Relaxed structures: P-43m Cu3TaS4(100) on Pm-3m K3OI(100)

2 cells of Cu3TaS4(100) on 2 of K3OI(100), with [011] along [011]; the film is strained by −3.5% and −3.5% in the plane and +1.6% along its normal. The learned potential PET-MAD placed the film on the substrate, for up to three pairs of terminations. DFT then relaxed up to 6 Å on each side of the interface, with the rest of the substrate held and the rest of the film rigid, and the same atoms of each slab alone.

The interface (24 Cu, 8 I, 24 K, 8 O, 32 S and 8 Ta atoms), relaxed in r2SCAN+rVV10:
104
Lattice="5.2581 5.2581 0 -5.2581 5.2581 0 0 0 56" pbc="T T F"
K -2.627 2.629 7.13
K -2.627 7.887 7.13
I -0.005 5.26 7.22
I 5.254 5.26 7.22
O -2.624 2.631 9.656
K 0.012 2.636 9.714
K -2.634 5.259 9.719
K 2.624 5.259 9.719
O -2.624 7.889 9.656
K 0.012 7.894 9.714
I 0 0 12.312
K -2.629 2.629 12.312
K 2.629 2.629 12.312
I 0 5.258 12.312
O -2.629 2.629 14.941
K 0 2.629 14.941
O 2.629 2.629 14.941
K -2.629 5.258 14.941
K 2.629 5.258 14.941
K 0 7.887 14.941
I 0 0 17.57
K -2.629 2.629 17.57
K 2.629 2.629 17.57
I 0 5.258 17.57
O -2.629 2.629 20.2
K 0 2.629 20.2
O 2.629 2.629 20.2
K -2.629 5.258 20.2
K 2.629 5.258 20.2
K 0 7.887 20.2
K -2.622 2.633 22.843
K -2.666 7.848 22.75
I -0.002 5.252 22.927
I -0.009 10.503 22.921
O -2.647 7.862 25.216
O 2.613 7.864 25.409
K 2.643 5.088 25.589
K -0.162 7.89 25.588
K 0.145 2.633 25.701
K -2.619 5.394 25.697
Cu 2.56 7.806 27.212
S -1.416 3.83 28.549
S -4.111 6.389 28.517
S 1.231 6.466 28.472
S -1.397 9.097 28.482
Ta -2.743 7.754 29.76
Cu -0.11 2.45 29.918
Cu -2.8 5.129 29.923
Cu 2.564 5.126 29.871
Cu -0.113 7.793 29.868
Ta 2.518 7.757 29.903
S 1.225 3.803 31.186
S -1.438 6.461 31.186
S 3.826 6.429 31.275
S 1.184 9.058 31.276
Cu 2.511 7.749 32.643
Cu -2.74 7.757 32.587
S -1.443 3.818 34.009
S 3.815 3.818 34.009
S -4.046 6.43 34.009
S 1.212 6.43 34.009
Cu -0.113 2.491 35.365
Cu -2.75 5.12 35.401
Cu 2.508 5.12 35.401
Ta -2.742 7.75 35.38
Cu -0.113 7.749 35.365
Ta 2.516 7.75 35.38
S 1.19 3.791 36.753
S -1.425 6.445 36.755
S 3.833 6.445 36.755
S 1.19 9.049 36.753
Cu -2.745 7.751 38.148
Cu 2.513 7.751 38.148
S -1.443 3.818 39.543
S 3.815 3.818 39.543
S -4.046 6.43 39.543
S 1.212 6.43 39.543
Cu -0.113 2.491 40.899
Cu -2.75 5.12 40.935
Cu 2.508 5.12 40.935
Ta -2.742 7.75 40.914
Cu -0.113 7.749 40.899
Ta 2.516 7.75 40.914
S 1.19 3.791 42.287
S -1.425 6.445 42.288
S 3.833 6.445 42.288
S 1.19 9.049 42.287
Cu -2.752 7.743 43.636
Cu 2.507 7.744 43.71
S -4.066 6.427 45.004
S -1.434 9.067 45
S -1.452 3.785 45.122
S 1.215 6.445 45.124
Cu -0.112 2.412 46.412
Cu -2.829 5.117 46.413
Cu 2.587 5.11 46.418
Ta -2.743 7.743 46.354
Cu -0.118 7.826 46.404
Ta 2.514 7.742 46.549
S 1.182 3.812 47.762
S -1.416 6.409 47.76
S 3.861 6.393 47.807
S 1.163 9.086 47.804
Cu -2.761 7.722 48.911

The strained slab of P-43m Cu3TaS4(100) alone (24 Cu, 32 S and 8 Ta atoms), relaxed in r2SCAN+rVV10:
64
Lattice="5.2581 5.2581 0 -5.2581 5.2581 0 0 0 34.56" pbc="T T F"
Cu 2.502 7.746 6.51
S 1.145 1.149 7.621
S -1.387 9.071 7.622
S -1.442 3.827 7.658
S 1.197 6.397 7.657
Ta -2.751 7.739 8.883
Cu -0.124 2.446 9.01
Cu -2.86 5.109 9.019
Cu 2.614 5.112 9.016
Cu -0.12 7.773 9.013
Ta 2.508 7.74 9.078
S 1.218 3.798 10.308
S -1.463 6.422 10.309
S 3.847 6.432 10.422
S 1.167 9.045 10.424
Cu -2.752 7.74 11.714
Cu 2.508 7.738 11.782
S -1.45 3.803 13.143
S -4.053 6.415 13.142
S 1.205 6.415 13.142
S -1.45 9.061 13.143
Cu -0.12 2.477 14.499
Cu -2.757 5.106 14.535
Cu 2.501 5.106 14.535
Ta -2.749 7.735 14.514
Cu -0.12 7.735 14.499
Ta 2.509 7.735 14.514
S 1.183 3.776 15.887
S -1.432 6.43 15.888
S 3.826 6.43 15.888
S 1.183 9.034 15.887
Cu -2.752 7.736 17.281
Cu 2.506 7.736 17.281
S -1.45 3.803 18.677
S -4.053 6.415 18.676
S 1.205 6.415 18.676
S -1.45 9.061 18.677
Cu -0.12 2.477 20.033
Ta -2.749 7.735 20.048
Cu -0.12 7.735 20.033
Ta 2.509 7.735 20.048
Cu -2.757 5.106 20.069
Cu 2.501 5.106 20.069
S 1.183 3.776 21.421
S -1.432 6.43 21.422
S 3.826 6.43 21.422
S 1.183 9.034 21.421
Cu -2.759 7.728 22.77
Cu 2.5 7.729 22.844
S -4.073 6.412 24.138
S -1.441 9.052 24.133
S -1.459 3.77 24.256
S 1.208 6.43 24.258
Cu -0.119 2.398 25.546
Cu -2.836 5.102 25.547
Ta -2.75 7.728 25.487
Cu -0.125 7.811 25.537
Cu 2.58 5.095 25.552
Ta 2.507 7.728 25.682
S 1.175 3.798 26.896
S -1.423 6.394 26.894
S 3.854 6.378 26.94
S 1.156 9.072 26.938
Cu -2.768 7.707 28.045

The interface (24 Cu, 8 I, 24 K, 8 O, 32 S and 8 Ta atoms), relaxed in r2SCAN+rVV10:
104
Lattice="5.2581 5.2581 0 -5.2581 5.2581 0 0 0 56" pbc="T T F"
K 0.005 2.63 7.207
K -2.627 5.262 7.203
K 2.631 5.262 7.203
K 0.005 7.888 7.207
O 2.628 2.628 7.339
O 2.628 7.886 7.339
I -0.002 5.254 9.846
I -0.002 10.513 9.846
K 2.623 2.626 9.915
K 2.623 7.885 9.915
O -2.629 2.629 12.524
K 0 2.629 12.524
O 2.629 2.629 12.524
K -2.629 5.258 12.524
K 2.629 5.258 12.524
K 0 7.887 12.524
I 0 0 15.153
K -2.629 2.629 15.153
K 2.629 2.629 15.153
I 0 5.258 15.153
O -2.629 2.629 17.782
K 0 2.629 17.782
O 2.629 2.629 17.782
K -2.629 5.258 17.782
K 2.629 5.258 17.782
K 0 7.887 17.782
I 0 0 20.411
K -2.629 2.629 20.411
K 2.629 2.629 20.411
I 0 5.258 20.411
K 0.001 2.683 23
K -2.542 5.276 22.959
K 2.583 5.264 23
K -0.011 7.808 22.957
O -2.651 2.658 23.064
O -2.623 7.889 23.066
I -5.22 5.231 25.179
I 0.044 5.226 25.391
K -2.745 2.753 25.63
K -2.586 7.856 25.682
Cu -0.773 0.812 27.332
S -2.596 5.204 28.407
S 0.095 7.887 28.406
S 0.106 2.553 28.471
S 2.746 5.185 28.473
Ta -1.239 6.534 29.688
Cu -1.302 3.903 29.771
Cu 1.392 6.588 29.77
Ta -1.244 1.281 29.877
Cu -3.864 6.454 29.854
Cu -1.148 9.159 29.856
S 0.072 5.221 31.083
S -2.524 7.823 31.135
S -2.589 2.621 31.189
S -5.19 5.233 31.259
Cu -1.219 6.516 32.517
Cu -1.276 1.315 32.585
S 0.058 2.605 33.946
S -2.546 5.218 33.946
S 2.713 5.218 33.946
S 0.058 7.863 33.946
Ta -1.241 1.279 35.318
Cu -1.25 3.908 35.339
Cu -3.871 6.537 35.302
Ta -1.241 6.537 35.318
Cu 1.387 6.537 35.302
Cu -1.25 9.166 35.339
S -2.567 2.579 36.69
S -5.182 5.233 36.692
S 0.076 5.233 36.692
S -2.567 7.837 36.69
Cu -1.244 1.28 38.085
Cu -1.244 6.538 38.085
S 0.058 2.605 39.48
S -2.546 5.218 39.48
S 2.713 5.218 39.48
S 0.058 7.863 39.48
Cu -3.871 6.537 40.836
Cu 1.387 6.537 40.836
Ta -1.241 1.279 40.851
Cu -1.25 3.908 40.873
Ta -1.241 6.537 40.851
Cu -1.25 9.166 40.873
S -2.567 2.579 42.224
S -5.182 5.233 42.226
S 0.076 5.233 42.226
S -2.567 7.837 42.224
Cu -1.251 1.273 43.648
Cu -1.252 6.531 43.574
S -2.566 5.215 44.941
S 0.066 7.854 44.937
S 0.048 2.573 45.059
S 2.715 5.233 45.061
Cu -3.87 6.458 46.349
Ta -1.242 6.53 46.291
Cu 1.382 6.614 46.341
Cu -1.329 3.905 46.351
Cu -1.171 9.156 46.356
Ta -1.243 1.272 46.486
S -2.595 2.616 47.741
S -5.155 5.181 47.744
S 0.085 5.197 47.697
S -2.576 7.858 47.7
Cu -1.261 6.509 48.849
